Relaxed structures: amorphous SiO2/HfO2 with an oxide layer of 75% Ag and 25% Ge

Each slab has the added oxide between SiO2 below and HfO2 above. Learned potentials melted, quenched and relaxed it. DFT then relaxed only its middle, for up to 12 steps.

A slab (Ag6Ge2Hf24O103Si24), relaxed in r2SCAN:
159
Lattice="10.5 0 0 0 10.5 0 0 0 28" pbc="T T F"
O 8.543 4.627 5.035
O 1.223 1.496 5.066
O 0.797 4.043 5.059
O 10.306 6.548 5.057
O 5.775 4.204 5.296
O 3.434 2.932 5.351
O 0.224 9.252 5.395
Si 10.056 5 5.54
Si 1.808 2.898 5.675
Si 1.114 0.074 5.848
Si 7.151 4.893 5.859
O 6.842 6.506 5.891
O 2.092 7.518 5.887
Si 0.482 7.724 5.939
O 2.669 10.062 5.901
O 4.549 8.046 6.197
Si 4.738 3.371 6.253
Si 3.081 8.616 6.535
Si 5.918 7.465 6.828
O 5.706 2.26 7.024
O 0.391 0.531 7.216
O 10.038 4.964 7.171
O 1.788 3.089 7.313
O 7.397 4.171 7.306
O 6.677 8.809 7.31
O 8.363 1.619 7.401
O 4.088 4.281 7.45
O 0.072 7.45 7.515
Si 7.131 2.637 7.79
Si 9.507 0.617 8.023
O 5.611 6.534 8.121
O 2.691 8.867 8.1
O 8.942 9.605 8.128
Si 2.647 4.184 8.185
O 1.87 5.605 8.175
Si 0.286 5.98 8.195
Si 7.537 9.067 8.656
O 6.998 2.612 9.393
O 9.827 1.156 9.496
O 2.906 3.515 9.605
Si 6.216 6.6 9.613
O 7.426 7.712 9.56
O 6.941 10.213 9.622
O 10.2 5.929 9.675
Si 2.948 9.188 9.693
O 4.511 9.569 9.809
O 6.952 5.279 10.107
O 2.198 10.455 10.437
O 2.664 7.773 10.515
O 5.068 6.895 10.704
Si 5.718 10.164 10.694
Si 6.902 2.145 10.928
Si 9.601 0.696 11.041
O 5.564 1.235 11.116
Si 2.493 3.8 11.122
O 0.951 4.165 11.232
Si 10.344 5.335 11.184
O 9.587 9.635 11.296
Si 3.617 6.76 11.398
O 8.22 1.442 11.52
O 8.993 4.503 11.518
O 3.314 5.153 11.535
Si 7.426 4.819 11.579
Si 1.919 0.898 11.809
O 0.38 1.376 11.804
Ag 8.555 7.811 11.833
O 2.795 2.37 11.891
O 6.611 3.445 11.879
O 5.945 9.311 12.022
O 0.124 6.521 12.217
Ag 0.855 8.673 12.595
O 7.153 5.915 12.726
O 3.5 7.311 12.919
O 2.2 0.021 13.127
Ag 4.189 9.823 13.208
Ag 4.604 2.939 13.45
Ag 6.964 8.887 13.766
Ag 0.168 5.537 14.216
O 2.608 5.172 14.633
Ge 3.569 6.67 14.578
Hf 7.028 5.77 14.732
O 1.277 2.404 14.862
O 5.825 4.141 14.912
O 9.686 0.109 15.036
O 5.253 6.824 14.98
O 8.777 4.734 15.083
O 8.04 7.739 15.21
Si 0.24 1.283 15.445
O 2.743 7.933 15.509
Hf 2.194 3.774 16.108
Hf 8.855 9.11 16.334
O 3.871 2.555 16.372
O 9.962 2.262 16.53
O 1.106 0.42 16.575
O 6.993 10.231 16.661
O 7.325 2.779 16.835
Hf 5.495 3.832 16.886
Hf 8.949 4.06 16.949
O 0.51 4.962 16.862
O 3.77 5.076 16.913
O 7.114 5.362 16.866
O 0.16 8.162 16.947
Hf 2.04 9.13 16.903
O 3.981 10.147 16.975
Ge 5.58 9.494 17.428
O 5.412 7.795 17.884
O 1.949 2.656 18.026
O 8.203 8.181 17.983
Hf 3.624 1.454 18.169
Hf 0.491 6.466 18.234
Hf 7.435 1.442 18.326
O 2.285 7.774 18.319
Hf 0.251 1.478 18.367
O 5.412 2.426 18.428
Hf 3.79 6.385 18.378
Hf 7.219 6.623 18.4
O 9.116 0.155 18.54
O 9.091 5.554 18.63
O 9.07 2.732 18.746
O 2.026 0.098 18.816
O 5.527 5.311 18.845
O 2.067 5.374 18.901
O 5.722 10.476 18.872
O 0.307 1.241 20.457
O 3.813 1.238 20.452
O 7.318 1.238 20.452
O 0.316 6.493 20.466
O 3.822 6.492 20.457
O 7.317 6.491 20.461
O 3.817 3.964 20.643
O 0.314 3.967 20.655
O 7.316 3.963 20.652
O 0.312 9.213 20.658
O 3.813 9.212 20.651
O 7.316 9.21 20.653
Hf 2.067 5.083 20.942
Hf 5.567 5.081 20.94
Hf 9.064 5.082 20.948
Hf 2.063 10.33 20.941
Hf 5.565 10.326 20.935
Hf 9.063 10.33 20.941
Hf 0.313 2.494 22.042
Hf 3.815 2.495 22.034
Hf 7.314 2.49 22.038
Hf 3.816 7.743 22.044
Hf 7.314 7.743 22.048
Hf 0.314 7.746 22.051
O 2.062 1.202 22.408
O 5.565 1.198 22.404
O 9.06 1.2 22.415
O 5.566 6.448 22.417
O 2.073 6.451 22.416
O 9.064 6.45 22.423
O 2.068 3.643 22.464
O 5.562 3.64 22.464
O 9.062 3.642 22.472
O 2.064 8.894 22.472
O 5.564 8.892 22.468
O 9.062 8.894 22.476

A slab (Ag6Ge2Hf24O103Si24), relaxed in r2SCAN:
159
Lattice="10.5 0 0 0 10.5 0 0 0 29" pbc="T T F"
O 4.267 8.167 5.349
O 5.078 5.465 5.402
O 4.216 2.88 5.477
O 3.462 0.288 5.592
O 9.48 2.924 5.789
O 6.843 3.628 5.841
O 1.594 2.156 5.871
Si 5.203 6.975 6.028
O 1.657 8.867 5.988
Si 3.172 1.799 6.148
Si 5.261 3.991 6.102
O 6.788 7.422 6.13
Si 3.259 9.254 6.099
O 10.28 0.239 6.224
O 8.656 5.58 6.312
Si 0.085 1.847 6.42
Si 8.335 3.964 6.416
O 9.494 8.159 6.36
Si 0.212 9.227 6.711
Si 8.275 7.118 6.792
O 4.516 6.729 7.468
O 4.916 3.97 7.715
O 3.715 9.208 7.67
O 3.427 1.845 7.759
O 0.013 2.103 8.022
O 8.313 3.641 7.996
O 0.502 9.185 8.33
O 8.092 7.309 8.412
Si 3.869 7.798 8.467
Si 4.4 2.756 8.688
Si 9.313 2.744 8.89
O 2.362 7.375 8.895
O 5.733 1.923 9.083
O 10.453 6.799 9.346
Si 1.006 8.052 9.344
O 8.329 1.532 9.452
Si 8.909 7.041 9.848
O 4.78 7.896 9.783
O 3.531 3.309 9.933
O 9.738 3.783 10.046
Si 6.942 1.974 10.164
Ag 1.233 5.037 10.345
Ag 5.618 9.598 10.631
O 7.203 3.456 10.723
O 8.372 5.771 10.69
Ag 6.104 6.458 10.824
O 9.019 8.382 10.828
O 1.099 8.754 10.77
O 1.369 2.235 11.099
O 9.999 0.37 11.242
Si 2.869 2.776 11.349
O 6.406 1.007 11.419
Si 8.627 4.084 11.371
Si 10.248 9.291 11.516
O 3.87 1.619 11.866
Si 0.098 1.692 12.019
O 9.432 2.803 12.193
O 2.849 4.031 12.344
O 0.562 5.398 12.542
Si 5.297 1.462 12.615
O 7.898 4.619 12.814
O 5.778 2.916 13.121
O 0.104 9.154 13.075
O 5.485 5.652 13.18
Si 1.925 5.035 13.295
O 0.764 1.179 13.395
Si 6.482 4.343 13.507
O 2.918 6.338 13.452
O 5.165 0.242 13.646
O 2.66 9.852 13.732
Si 4.386 6.584 14.039
O 4.737 8.164 13.978
Si 1.061 10.174 14.022
Ag 9.759 5.896 14.278
Si 4.126 9.669 14.4
O 1.719 4.359 14.735
O 6.628 4.299 15.123
O 0.66 10.025 15.522
O 4.492 6.042 15.599
Ag 9.925 8.361 15.658
Ge 5.159 4.431 16.047
O 4.179 9.832 15.979
Ag 6.934 7.489 16.104
O 4.014 3.162 16.152
O 8.916 6.553 16.154
O 10.138 2.831 16.374
Hf 1.375 3.584 16.517
O 0.44 5.033 17.63
O 2.133 1.989 17.706
O 5.464 4.745 17.75
O 5.436 7.962 17.796
O 7.513 1.492 17.85
O 2.86 4.698 18.026
O 2.894 7.99 18.007
Hf 4.197 9.658 18.005
O 4.832 1.091 18.138
Hf 9.1 2.642 18.068
O 8.262 4.589 18.08
Hf 9.405 6.375 18.12
O 0.085 8.315 18.106
O 8.202 8.402 18.141
O 10.057 0.743 18.272
Hf 3.971 2.854 18.307
Hf 4.113 6.394 18.372
Ge 9.476 9.635 18.816
O 0.217 3.001 19.441
Hf 1.273 1.179 19.479
Hf 6.512 1.19 19.489
Hf 6.843 4.613 19.525
Hf 1.397 4.705 19.532
Hf 6.732 8.113 19.51
Hf 1.504 8.154 19.52
O 5.571 9.766 19.597
O 2.765 10.065 19.57
O 5.499 3.024 19.677
O 0.316 6.398 19.744
O 5.564 6.341 19.752
O 8.103 6.416 19.887
O 2.765 2.879 20.001
O 8.019 2.869 20.007
O 2.863 6.396 19.992
O 8.096 10.009 19.979
O 0.304 9.808 20.086
O 1.688 1.171 21.626
O 6.938 1.168 21.627
O 1.688 4.669 21.628
O 6.936 4.67 21.628
O 1.688 8.17 21.625
O 6.938 8.166 21.626
O 4.216 1.17 21.827
O 9.468 1.167 21.826
O 4.216 4.673 21.826
O 9.466 4.665 21.827
O 4.217 8.171 21.825
O 9.467 8.168 21.824
Hf 3.106 2.921 22.111
Hf 8.355 2.916 22.112
Hf 3.105 6.422 22.111
Hf 8.356 6.417 22.111
Hf 3.105 9.919 22.111
Hf 8.356 9.918 22.111
Hf 0.444 1.166 23.214
Hf 5.691 1.169 23.213
Hf 0.442 4.665 23.214
Hf 5.691 4.67 23.215
Hf 0.441 8.166 23.212
Hf 5.693 8.168 23.213
O 1.739 2.917 23.584
O 4.545 2.922 23.639
O 6.986 2.918 23.583
O 9.798 2.915 23.639
O 1.739 6.42 23.585
O 4.548 6.422 23.638
O 6.99 6.421 23.585
O 9.799 6.416 23.636
O 1.739 9.918 23.584
O 4.547 9.919 23.638
O 6.988 9.921 23.583
O 9.798 9.916 23.638

A slab (Ag6Ge2Hf24O103Si24), relaxed in r2SCAN:
159
Lattice="10.5 0 0 0 10.5 0 0 0 29" pbc="T T F"
O 6.141 0.869 5.402
O 4.824 8.987 5.523
O 6.362 3.542 5.629
O 5.346 5.989 5.58
O 8.602 1.873 5.689
O 3.577 0.885 6.022
Si 7.016 2.098 6.029
Si 4.957 0.007 6.13
O 0.947 1.643 6.163
O 10.083 3.88 6.152
O 9.335 6.486 6.213
Si 5.143 7.518 6.19
O 1.465 5.712 6.256
Si 9.977 2.309 6.498
Si 5.979 4.816 6.558
Si 10.425 5.354 6.708
O 6.708 7.78 6.67
Si 2.174 0.802 6.843
O 1.809 9.721 6.815
Si 7.979 6.825 7.088
O 3.753 7.246 7.053
O 7.331 5.355 7.278
Si 2.366 6.455 7.407
O 6.782 2.084 7.642
O 5.356 10.391 7.728
O 5.014 4.557 7.839
O 9.706 1.882 8.044
O 1.222 7.476 7.952
Si 1.21 9.049 8.162
O 10.347 5.186 8.324
O 2.41 1.189 8.439
O 8.545 7.534 8.408
O 10.334 9.829 8.437
Si 6.513 0.741 8.499
O 2.702 5.34 8.534
O 7.905 10.429 8.517
Si 9.359 0.531 8.879
Si 4.13 4.897 9.155
O 2.096 9.368 9.499
Si 2.45 0.411 9.851
Si 10.168 5.03 9.943
O 6.163 1.151 9.994
Si 8.377 7.381 9.983
O 4.031 3.6 10.148
O 4.543 6.134 10.153
O 8.779 5.835 10.341
O 9.398 1 10.438
O 10.18 3.471 10.392
O 6.853 7.821 10.404
O 3.817 0.319 10.673
O 1.407 1.283 10.681
O 9.339 8.455 10.73
O 0.83 5.73 10.834
Si 0.013 2.024 11.053
Si 5.252 0.737 11.242
Si 4.233 6.287 11.747
Si 4.118 3.385 11.776
Si 6.471 8.38 11.881
O 5.922 9.93 11.976
O 5.096 2.111 12.117
O 2.74 6.788 12.165
O 2.679 3.126 12.418
O 4.61 4.828 12.395
Si 1.146 6.251 12.352
O 5.205 7.454 12.392
Si 9.387 8.515 12.367
O 0.231 2.162 12.656
O 0.071 7.447 12.709
O 7.798 8.147 12.775
O 9.676 9.872 13.137
Si 1.743 2.129 13.314
O 2.521 0.726 13.461
O 1.062 5.254 13.577
Ag 3.906 8.643 13.948
Ag 1.278 9.594 14.143
O 1.6 2.704 14.838
Ag 4.183 1.135 14.922
O 8.107 6.341 14.974
Ag 8.665 10.015 14.984
Ag 2.484 5.321 15.157
O 6.084 2.185 15.401
O 0.786 7.908 15.509
O 8.944 2.585 15.557
O 6.137 8.525 15.673
Ag 5.489 4.115 15.995
Hf 9.83 6.681 16.015
Ge 6.902 7.011 16.048
O 3.415 9.285 15.98
Hf 0.284 2.916 16.239
Ge 7.528 1.932 16.298
O 10.413 4.909 16.679
O 7.649 0.204 16.81
O 5.646 6.054 16.853
Hf 2.22 8.072 17.05
O 2.646 5.968 17.221
O 8.258 7.403 17.229
Hf 5.093 9.402 17.21
O 0.141 1.349 17.422
O 4.637 0.8 17.651
O 0.393 7.133 17.871
O 1.598 3.413 17.976
O 7.603 2.379 18.055
O 4.05 7.972 18.116
O 1.6 9.28 18.509
Hf 0.925 5.238 18.58
Hf 4.298 5.934 18.617
O 4.568 3.896 18.698
O 7.736 5.205 18.748
O 6.556 9.037 18.679
Hf 7.733 0.206 18.878
Hf 0.705 1.994 19.181
Hf 4.364 2.009 19.186
Hf 7.683 7.24 19.233
O 9.006 9.128 19.322
O 10.079 3.804 19.392
Hf 0.254 8.344 19.534
Hf 8.132 3.566 19.552
O 2.447 6.003 19.737
O 9.354 1.223 19.834
O 2.532 1.348 19.779
O 5.876 6.491 19.814
O 6.129 1.168 19.85
O 9.634 6.545 19.864
O 0.75 7.69 21.449
O 4.245 7.692 21.449
O 7.752 7.69 21.447
O 0.751 2.44 21.454
O 4.244 2.443 21.452
O 7.752 2.44 21.451
O 0.755 5.162 21.645
O 4.252 5.166 21.644
O 7.754 5.164 21.639
O 0.754 10.413 21.644
O 4.253 10.417 21.643
O 7.754 10.415 21.645
Hf 2.502 1.034 21.937
Hf 6.004 1.032 21.935
Hf 9.505 1.032 21.936
Hf 2.503 6.283 21.935
Hf 6.005 6.282 21.93
Hf 9.505 6.281 21.932
Hf 0.754 3.697 23.038
Hf 4.253 3.7 23.035
Hf 7.755 3.698 23.032
Hf 0.753 8.945 23.034
Hf 4.252 8.949 23.033
Hf 7.754 8.944 23.032
O 2.502 2.407 23.409
O 6.002 2.408 23.403
O 9.504 2.404 23.407
O 2.501 7.656 23.405
O 6.003 7.656 23.398
O 9.502 7.653 23.401
O 2.506 4.849 23.465
O 6.006 4.848 23.459
O 9.502 4.847 23.461
O 2.504 10.098 23.463
O 6.003 10.096 23.462
O 9.504 10.095 23.463

A slab (Ag6Ge2Hf24O103Si24), relaxed in r2SCAN:
159
Lattice="10.5 0 0 0 10.5 0 0 0 28" pbc="T T F"
O 1.266 4.502 5.096
O 0.423 7.21 5.205
O 9.204 5.132 5.274
O 2.024 1.841 5.422
O 6.231 4.824 5.461
O 7.524 7.031 5.53
O 1.295 9.807 5.49
O 9.134 9.117 5.645
O 6.347 9.361 5.611
Si 0.225 5.643 5.661
O 3.734 3.728 5.806
Si 2.143 3.384 5.926
Si 7.704 5.474 5.868
Si 0.193 8.676 5.93
O 3.873 10.435 6.014
Si 7.675 8.526 6.092
Si 2.305 0.413 6.155
Si 4.957 4.532 6.49
Si 5.14 9.681 6.687
O 4.251 5.845 7.128
O 0.579 5.734 7.255
O 7.866 5.01 7.416
O 4.654 8.32 7.426
O 1.551 3.405 7.467
O 0.396 8.59 7.521
O 2.048 0.667 7.739
O 5.615 3.677 7.707
O 7.579 8.41 7.717
O 5.914 10.472 7.888
O 7.849 2.363 8.156
Si 7.139 3.821 8.236
Si 4.088 7.032 8.216
Si 1.022 4.642 8.379
O 2.556 7.418 8.566
Si 7.001 9.549 8.711
O 10.309 1.309 8.758
Si 1.189 8.236 8.87
Si 1.239 0.666 9.128
O 8.155 0.038 9.186
Si 8.768 1.546 9.258
O 10.193 4.707 9.364
O 2.224 4.798 9.508
O 4.739 6.697 9.623
O 6.882 4.286 9.74
O 0.204 7.319 9.708
O 1.329 9.632 9.673
O 6.697 8.573 10.005
Ag 4.73 3.679 10.099
O 1.97 1.535 10.284
Si 10.062 6.024 10.374
O 8.554 6.441 10.743
O 8.753 2.058 10.759
Si 2.126 4.92 11.158
Si 4.608 6.772 11.24
Si 7.387 7.579 11.15
O 0.72 5.667 11.529
O 3.556 5.562 11.608
O 6.152 6.61 11.697
Ag 8.463 0.012 11.777
Ag 6.992 4.117 11.828
Si 2.169 1.871 11.859
O 2.116 3.502 11.909
O 3.989 8.068 11.943
Ag 9.654 3.576 12.116
O 3.643 1.398 12.301
O 7.972 8.506 12.282
O 0.944 1.343 12.765
O 6.185 1.513 13.011
Si 4.694 1.006 13.514
Si 3.822 8.627 13.478
O 2.292 9.195 13.547
O 8.954 1.555 13.573
O 4.811 9.893 13.616
Ag 9.112 7.499 13.783
Si 7.406 2.002 14.001
O 7.268 3.64 13.953
O 9.725 4.778 14.024
Si 10.489 1.24 14.099
O 3.995 7.531 14.642
O 0.067 10.232 14.708
O 4.144 1.654 14.875
Ge 1.234 8.932 14.893
Ge 8.306 4.715 15.031
O 0.424 7.396 14.997
Ag 1.108 4.858 15.137
O 7.477 6.247 15.142
O 0.441 2.286 15.227
O 7.168 1.4 15.412
O 8.288 3.699 16.512
O 2.034 8.624 16.479
Hf 4.047 7.266 16.639
O 5.765 8.383 16.702
O 2.143 0.572 16.847
O 9.105 8.472 16.829
Hf 3.942 1.641 16.871
O 5.497 5.899 16.937
O 2.174 6.008 16.882
O 9.271 5.947 16.954
Hf 7.415 7.192 17.015
O 5.61 0.506 17.081
Hf 0.318 7.223 17.146
O 9.188 0.98 17.215
Hf 0.578 1.839 17.215
Hf 7.232 1.878 17.33
O 5.345 3.031 17.347
O 2.515 3.055 17.388
O 0.21 3.453 18.317
O 3.819 8.455 18.349
Hf 9.029 4.547 18.401
Hf 2.04 4.683 18.429
Hf 5.641 9.597 18.443
Hf 2.18 9.755 18.422
Hf 9.111 9.796 18.412
Hf 5.725 4.621 18.455
O 0.435 8.627 18.589
O 7.404 8.58 18.644
O 7.438 3.344 18.81
O 7.375 5.921 18.777
O 0.521 0.619 18.917
O 3.816 0.575 18.884
O 7.348 0.552 18.935
O 3.873 5.439 18.939
O 0.401 5.913 18.889
O 2.134 4.663 20.559
O 5.637 4.655 20.562
O 9.133 4.658 20.559
O 2.129 9.909 20.558
O 5.635 9.906 20.564
O 9.125 9.909 20.562
O 2.132 7.186 20.744
O 9.129 7.183 20.749
O 2.134 1.933 20.76
O 5.634 1.93 20.767
O 9.132 1.934 20.763
O 5.631 7.18 20.752
Hf 0.381 0.819 21.048
Hf 0.38 6.068 21.037
Hf 3.88 6.066 21.042
Hf 7.381 6.064 21.042
Hf 3.882 0.819 21.054
Hf 7.383 0.816 21.055
Hf 2.134 3.405 22.145
Hf 5.636 3.401 22.149
Hf 9.136 3.404 22.147
Hf 2.13 8.649 22.138
Hf 5.632 8.647 22.142
Hf 9.13 8.648 22.141
O 0.383 4.694 22.51
O 3.881 4.693 22.514
O 7.386 4.692 22.517
O 0.377 9.938 22.513
O 3.877 9.937 22.516
O 7.379 9.936 22.522
O 0.385 2.253 22.576
O 3.883 2.253 22.581
O 7.385 2.251 22.583
O 0.382 7.498 22.564
O 3.878 7.497 22.568
O 7.381 7.495 22.569

A slab (Ag6Ge2Hf24O103Si24), relaxed in r2SCAN:
159
Lattice="10.5 0 0 0 10.5 0 0 0 29" pbc="T T F"
O 4.432 2.27 5.358
O 1.666 3.479 5.475
O 6.175 0.134 5.644
O 9.395 3.806 5.702
O 7.003 2.709 5.776
O 8.606 9.774 6.027
Si 5.783 1.675 6.085
Si 3.135 2.977 6.091
O 7.207 5.324 6.318
O 6.801 7.912 6.3
Si 0.353 3.848 6.427
Si 7.929 3.869 6.429
O 0.163 8.031 6.35
Si 7.053 9.508 6.47
O 0.58 0.2 6.584
O 3.737 4.37 6.656
O 2.503 6.864 6.803
Si 10.016 9.482 6.767
O 0.433 5.36 7.043
O 2.725 1.775 7.097
Si 6.63 6.561 7.205
Si 0.928 6.899 7.256
Si 3.577 5.791 7.402
O 5.041 6.431 7.494
Si 1.262 1.297 7.587
O 0.365 2.667 7.573
O 5.627 1.62 7.72
O 8.175 3.65 8.015
O 6.676 9.743 8.043
O 9.646 9.429 8.335
O 7.392 6.573 8.65
Si 6.426 0.661 8.777
O 2.892 5.455 8.834
O 0.65 7.372 8.812
O 1.536 0.612 9.015
O 7.923 1.244 9.04
Si 8.053 2.838 9.426
Si 10.244 8.515 9.519
O 3.365 9.282 9.519
O 5.553 0.334 10.135
Si 7.893 6.794 10.14
Si 2.056 10.114 10.107
O 6.773 3.285 10.234
O 9.437 2.806 10.33
O 8.97 7.982 10.333
Si 3.223 5.492 10.427
O 0.757 9.253 10.578
O 8.613 5.463 10.737
Si 4.298 9.995 10.688
O 4.774 5.138 10.822
O 2.961 6.966 11.087
O 6.582 7.068 11.053
O 2.98 0.358 11.244
O 2.259 4.444 11.185
Si 5.765 5.914 11.847
Si 9.756 2.562 11.879
O 4.633 8.938 11.856
Ag 6.24 2.437 12.046
O 0.857 2.45 12.086
Si 8.492 5.233 12.344
Si 3.686 7.708 12.356
Si 2.024 3.501 12.476
O 9.031 1.366 12.687
O 6.877 5.091 12.706
O 9.184 3.837 12.789
O 3.388 2.756 12.937
O 9.146 6.507 13.044
O 4.774 6.614 12.955
Ag 0.561 7.46 12.968
O 2.588 8.101 13.445
O 1.498 4.348 13.776
O 6.228 1.97 14.156
Hf 8.237 1.747 14.457
Hf 4.235 2.167 14.585
O 4.158 0.211 14.927
O 8.081 10.418 14.941
Ag 9.062 7.02 15.028
Ag 2.325 6.709 15.072
Ag 5.273 6.214 15.323
O 5.865 8.537 15.287
O 10.066 2.184 15.626
Hf 0.953 3.906 15.627
O 4.862 3.908 15.61
Si 4.644 9.486 15.824
O 2.568 2.579 15.872
O 9.625 4.735 15.858
O 7.448 3.258 16.125
Ag 0.621 8.625 16.138
O 3.335 8.696 16.387
Hf 7.442 9.321 16.426
O 1.692 5.499 16.715
O 8.913 8.024 16.831
Ge 5.82 3.244 16.895
Si 8.505 4.309 16.943
O 5.487 9.995 17.186
O 8.533 0.464 17.411
O 4.787 1.875 17.441
O 7.85 5.699 17.396
Hf 10.075 1.804 17.641
O 4.664 6.752 17.634
O 1.388 0.607 17.752
Hf 2.766 2.404 17.92
O 0.98 3.378 17.891
Ge 3.366 7.872 18.021
O 8.964 3.36 18.15
O 1.578 7.823 18.173
O 6.057 4.01 18.394
O 7.302 8.792 18.582
Hf 1.508 5.486 18.744
Hf 8.459 7.037 18.73
O 3.267 4.156 18.752
Hf 4.95 0.281 19.02
O 3.474 9.278 19.105
Hf 4.988 5.44 19.168
Hf 1.237 9.753 19.242
O 9.941 8.873 19.291
Hf 8.418 10.265 19.285
O 10.209 6.167 19.408
O 6.71 0.943 19.63
O 10.165 0.972 19.595
O 3.3 1.302 19.579
O 3.141 6.519 19.613
O 6.696 6.468 19.674
O 1.444 5.17 21.266
O 4.943 5.173 21.264
O 8.453 5.171 21.266
O 1.446 10.42 21.265
O 4.947 10.424 21.265
O 8.453 10.42 21.266
O 1.445 2.448 21.462
O 8.443 2.449 21.463
O 4.942 2.451 21.458
O 1.442 7.698 21.465
O 4.941 7.7 21.462
O 8.439 7.697 21.464
Hf 3.193 1.337 21.749
Hf 10.194 1.335 21.749
Hf 6.691 1.338 21.75
Hf 3.191 6.588 21.751
Hf 6.69 6.587 21.752
Hf 10.191 6.585 21.752
Hf 4.942 3.923 22.849
Hf 1.445 3.922 22.85
Hf 8.446 3.922 22.85
Hf 1.442 9.173 22.851
Hf 4.942 9.173 22.85
Hf 8.443 9.171 22.851
O 3.192 5.218 23.223
O 6.693 5.216 23.221
O 10.195 5.216 23.225
O 3.192 10.468 23.222
O 6.694 10.467 23.22
O 10.194 10.465 23.223
O 3.195 2.776 23.275
O 6.691 2.777 23.274
O 10.194 2.776 23.273
O 3.193 8.027 23.276
O 6.688 8.026 23.278
O 10.19 8.025 23.275

A slab (Ag6Ge2Hf24O103Si24), relaxed in r2SCAN:
159
Lattice="10.5 0 0 0 10.5 0 0 0 29" pbc="T T F"
O 7.487 4.775 5.391
O 4.785 4.361 5.5
O 6.222 2.207 5.663
O 9.976 4.324 5.824
O 2.153 3.563 5.86
Si 6.265 3.812 5.949
O 9.567 6.902 5.856
O 0.274 1.742 6.149
O 1.538 8.068 6.076
Si 8.825 5.439 6.153
O 9.984 9.557 6.245
O 6.051 10.086 6.223
O 8.296 1.01 6.316
Si 0.625 3.317 6.394
Si 3.409 4.463 6.383
O 2.889 5.972 6.404
O 4.306 8.141 6.48
Si 6.728 1.001 6.647
Si 10.488 8.053 6.594
Si 9.77 0.587 6.737
Si 2.859 7.511 6.844
Si 5.507 8.925 7.226
O 6.395 3.799 7.569
O 8.242 5.737 7.64
O 6.797 7.999 7.664
O 0.604 3.731 7.948
O 3.838 4.085 7.917
O 0.049 7.833 8.245
O 9.853 0.628 8.344
O 6.477 1.127 8.274
O 2.609 7.785 8.428
Si 7.15 6.618 8.457
O 4.895 9.647 8.544
Si 5.287 4.387 8.579
O 5.663 5.964 8.645
Si 1.267 8.181 9.26
Si 5.684 0.264 9.423
Si 0.75 3.599 9.552
O 1.154 9.755 9.73
Si 0.085 0.518 9.764
O 7.781 6.922 9.87
O 0.759 2.01 10.017
O 5.476 3.764 10.072
O 2.019 4.464 10.104
O 4.456 1.032 10.216
O 10.042 4.5 10.151
O 1.219 7.15 10.507
O 6.802 10.171 10.465
O 9.443 0.158 10.84
O 7.937 3.478 10.903
Si 2.045 5.818 11.025
O 3.622 6.271 11.014
Si 6.425 3.335 11.317
Si 9.139 4.404 11.475
Si 7.644 7.045 11.456
Si 8.077 10.077 11.521
Si 4.502 1.521 11.777
O 8.28 8.465 11.84
O 6.106 1.84 11.862
O 6.092 6.917 11.922
O 8.554 5.833 12.038
O 3.904 2.975 12.315
Si 4.516 6.771 12.263
O 1.448 5.56 12.502
O 3.947 0.354 12.715
O 9.863 3.691 12.691
O 6.172 4.189 12.701
O 3.958 8.195 12.768
O 7.954 0.221 12.977
Si 4.65 4.051 13.343
O 4.223 5.618 13.4
Ag 1.15 7.674 13.435
Si 3.97 9.544 13.689
Hf 0.623 4.401 14.097
Ag 9.24 9.693 14.312
O 2.504 9.448 14.421
O 2.198 3.343 14.478
Ag 7.716 3.553 14.489
Ag 6.593 0.896 14.687
O 5.189 9.618 14.686
O 4.818 3.501 14.857
O 9.858 3.452 15.339
O 0.604 6.004 15.263
Ag 6.732 8.451 15.39
O 0.218 8.74 15.609
O 0.817 0.91 15.677
Ge 3.329 3.05 15.757
Ge 1.559 9.872 15.843
O 3.59 1.392 16.156
O 8.185 7.217 16.236
O 7.818 1.875 16.288
Hf 9.876 1.908 16.559
Hf 10.115 6.97 16.644
O 2.896 4.062 17.116
Ag 3.863 6.193 17.127
O 2.45 9.686 17.356
O 6.165 4.735 17.496
O 9.128 0.212 17.742
O 5.785 10.145 17.692
O 9.271 5.485 17.791
Hf 7.3 6.317 17.894
Hf 3.886 0.734 18.019
Hf 7.225 1.085 18.028
O 0.028 2.851 18.143
O 5.545 7.338 18.116
O 0.138 8.067 18.273
O 5.391 2.051 18.415
O 2.534 6.903 18.808
O 2.715 1.964 18.973
O 7.794 2.677 19.111
Hf 2.337 3.867 19.111
O 7.827 7.915 19.087
Hf 5.928 3.802 19.2
Hf 9.367 4.052 19.226
Hf 2.087 8.658 19.197
Hf 5.937 8.865 19.241
Hf 9.349 9.336 19.207
O 3.972 9.767 19.589
O 4.104 4.605 19.714
O 7.513 5.143 19.726
O 7.477 10.326 19.745
O 0.644 4.812 19.797
O 0.597 10.064 19.827
O 2.314 3.689 21.391
O 5.816 3.686 21.389
O 9.311 3.688 21.388
O 2.318 8.939 21.395
O 5.812 8.937 21.388
O 9.313 8.937 21.391
O 2.314 0.966 21.587
O 5.812 0.965 21.587
O 9.313 0.963 21.585
O 2.315 6.217 21.585
O 5.814 6.214 21.583
O 9.315 6.216 21.585
Hf 0.563 5.104 21.873
Hf 4.064 5.102 21.871
Hf 7.563 5.102 21.872
Hf 0.564 10.353 21.876
Hf 4.063 10.351 21.877
Hf 7.562 10.352 21.873
Hf 2.314 2.439 22.975
Hf 5.813 2.439 22.976
Hf 9.312 2.44 22.973
Hf 2.316 7.688 22.977
Hf 5.814 7.689 22.973
Hf 9.314 7.689 22.976
O 0.561 3.736 23.346
O 4.065 3.734 23.347
O 7.564 3.736 23.349
O 7.561 8.985 23.348
O 0.563 1.294 23.4
O 4.062 1.293 23.402
O 7.564 1.294 23.398
O 0.565 6.543 23.399
O 4.065 6.541 23.398
O 7.564 6.543 23.397
O 0.563 8.985 23.351
O 4.067 8.984 23.353
